Relaxed surfaces of MgBe2Te3 (Cc)

Miller indices refer to the conventional cell with roughly a = 7.3 Å, b = 12.7 Å, c = 7.2 Å, beta = 108.5°. A slab's termination, or an adsorbate's site, needn't be the most stable one. Unless it was free, the lattice is the bulk crystal's, which may come from another functional.

A (101) slab (20 Be, 10 Mg and 30 Te atoms), relaxed in r2SCAN+rVV10 with the first 12 atoms held:
60
Lattice="11.6684 0 0 0 12.6137 0 0 0 23.0425" pbc="T T F"
Te 1.338 1.279 11.354
Te 7.172 5.028 11.354
Be 5.734 3.061 11.508
Be 11.568 3.246 11.508
Be 11.549 7.36 11.529
Te 1.475 9.246 11.494
Te 7.31 9.675 11.494
Be 5.715 11.56 11.529
Mg 5.757 7.394 11.551
Mg 11.591 11.526 11.551
Te 7.075 1.009 11.689
Te 1.24 5.297 11.689
Te 7.191 1.311 6.881
Te 1.357 4.996 6.881
Te 7.449 9.207 7.261
Te 1.615 9.714 7.261
Te 1.432 1.063 7.365
Te 7.266 5.244 7.365
Mg 0.238 7.374 7.622
Mg 6.072 11.547 7.622
Be 0.302 3.125 7.851
Be 6.136 3.181 7.851
Be 6.189 7.307 7.888
Be 0.355 11.614 7.888
Te 4.236 7.511 9.222
Te 10.071 11.41 9.222
Mg 8.56 1.125 9.287
Mg 2.725 5.181 9.287
Be 2.821 1.039 9.396
Be 8.655 5.267 9.396
Be 8.657 9.391 9.385
Be 2.823 9.53 9.385
Te 4.378 2.959 9.461
Te 10.212 3.348 9.461
Te 10.007 7.337 9.593
Te 4.173 11.583 9.593
Te 10.179 2.98 13.528
Te 4.345 3.327 13.528
Te 10.055 7.55 13.45
Te 4.221 11.371 13.45
Be 2.769 9.408 13.629
Be 8.604 9.513 13.629
Mg 2.735 1.073 13.749
Be 8.588 1.082 13.698
Be 2.753 5.225 13.698
Mg 8.569 5.234 13.749
Te 4.098 7.323 13.808
Te 9.933 11.598 13.808
Be 0.243 2.989 15.163
Be 6.078 3.317 15.163
Be 6.019 7.298 15.226
Be 0.185 11.622 15.226
Mg 0.368 7.337 15.289
Mg 6.202 11.583 15.289
Te 7.384 9.182 15.735
Te 1.549 9.738 15.735
Te 7.343 1.394 15.79
Te 1.509 4.913 15.79
Te 1.168 1.003 16.041
Te 7.002 5.304 16.041

A (010) slab (8 Be, 4 Mg and 12 Te atoms), relaxed in r2SCAN+rVV10:
24
Lattice="7.1516 0 0 -2.2999 6.8425 0 0 0 24.9147" pbc="T T F"
Te 0.01 2.789 7.048
Te 2.208 5.895 7.188
Mg 6.906 0.182 7.707
Be 2.112 3.603 7.735
Te 3.724 2.441 9.069
Be -1.093 3.344 9.157
Be 1.318 6.763 9.288
Te -0.98 5.811 9.566
Te -0.041 2.372 11.174
Mg 2.509 3.365 11.385
Te 2.498 6.133 11.392
Be -2.262 6.786 11.451
Mg -1.067 3.365 13.53
Te -1.078 6.133 13.523
Be 1.314 6.786 13.464
Te 3.535 2.372 13.741
Te 2.596 5.811 15.348
Be -2.258 6.763 15.626
Te 0.148 2.441 15.846
Be 2.483 3.344 15.757
Mg 3.33 0.182 17.207
Be 5.688 3.603 17.18
Te -1.368 5.895 17.726
Te 3.586 2.789 17.867

A (33-1) slab (20 Be, 10 Mg and 30 Te atoms), relaxed in r2SCAN+rVV10 with the first 12 atoms held:
60
Lattice="7.2666 0 0 -0.1903 20.3395 0 0 0 23.0636" pbc="T T F"
Te 6.988 5.936 11.336
Te 4.669 2.547 11.378
Be 4.569 0.079 11.505
Be 6.963 3.469 11.507
Be 1.992 6.864 11.484
Te 1.81 9.351 11.514
Mg 4.433 10.206 11.508
Te 4.204 12.934 11.478
Mg 6.887 13.597 11.544
Be 2.057 17.036 11.576
Te 6.99 16.328 11.704
Te 2.087 19.524 11.727
Te 6.941 15.987 7.045
Te 1.928 19.32 7.041
Te 6.548 6.196 7.068
Te 4.053 2.512 7.257
Te 2.143 9.683 7.303
Te 4.459 12.872 7.446
Mg 1.762 7.047 7.748
Be 3.994 0.206 7.833
Mg 6.484 3.602 7.777
Be 1.639 17.081 7.813
Be 6.606 13.793 7.896
Be 4.245 10.551 7.959
Be 5.73 6.812 9.292
Te 5.823 9.321 9.267
Be 0.883 10.203 9.341
Te 0.889 12.669 9.294
Mg 5.641 16.905 9.311
Be 3.365 3.433 9.444
Be 3.143 13.632 9.386
Te 5.355 19.643 9.394
Mg 0.785 20.302 9.37
Te 2.997 16.089 9.485
Te 1.031 2.703 9.61
Te 3.422 5.933 9.606
Te 0.761 2.573 13.546
Te 3.179 6.191 13.509
Te 3.332 16.146 13.473
Te 5.674 19.509 13.453
Be 3.234 13.685 13.622
Be 5.645 17.016 13.645
Be 0.898 0.072 13.673
Mg 3.398 3.46 13.719
Be 0.91 10.296 13.705
Mg 5.866 6.815 13.751
Te 5.849 9.556 13.807
Te 0.932 12.762 13.821
Be 4.154 10.546 15.115
Be 6.471 13.819 15.104
Be 6.801 3.746 15.241
Be 1.829 7.163 15.174
Mg 1.578 17.301 15.226
Mg 4.323 0.377 15.379
Te 4.37 12.852 15.635
Te 2.093 9.48 15.692
Te 6.481 16.103 15.767
Te 1.587 19.915 15.904
Te -0.048 5.971 16.013
Te 4.744 2.957 16.093

A (22-1) slab (16 Be, 8 Mg and 24 Te atoms), relaxed in r2SCAN+rVV10 with the first 16 atoms held:
48
Lattice="7.2666 0 0 -1.3221 13.7533 0 0 0 26.2292" pbc="T T F"
Te 5.897 11.347 11.283
Be 0.924 12.278 11.271
Be 5.796 8.927 11.783
Te 3.505 8.076 12.139
Be 3.474 5.594 12.367
Te 1.141 4.913 12.601
Te 5.622 1.525 12.893
Mg 1.038 2.19 12.857
Mg 4.529 12.587 13.336
Te 1.906 11.742 13.473
Te -0.183 8.34 13.815
Be 2.087 9.28 13.82
Te 4.765 4.996 14.371
Be -0.208 5.927 14.359
Be 4.665 2.576 14.871
Te 2.373 1.726 15.227
Te 5.121 10.749 7.073
Te 3.245 7.132 7.505
Te 1.08 3.842 8.026
Be 5.056 8.547 8.017
Be 3.051 5.022 8.63
Mg -0.12 10.59 8.728
Te 5.877 0.764 8.839
Be 4.578 12.093 9.142
Be 0.744 1.766 9.152
Te 2.307 11.266 9.542
Te -0.544 7.879 9.703
Mg 2.281 8.478 9.726
Mg -0.175 5.075 10.157
Te 4.433 4.317 10.416
Te 2.303 0.912 10.724
Be 4.607 1.824 10.693
Be 1.044 13.05 15.529
Te 5.96 12.282 15.684
Te 3.264 8.881 15.907
Mg 5.943 9.56 16.102
Te 0.83 5.302 16.483
Mg 3.456 6.199 16.587
Te 5.905 2.005 16.912
Be 4.236 13.396 16.889
Be 1.018 2.809 17.107
Be 1.908 10.09 17.414
Te 2.178 12.46 17.608
Be -0.394 6.698 17.993
Te 0.039 9.031 18.425
Mg 4.201 3.357 18.725
Te 4.831 6.032 18.952
Te 1.765 2.499 19.278
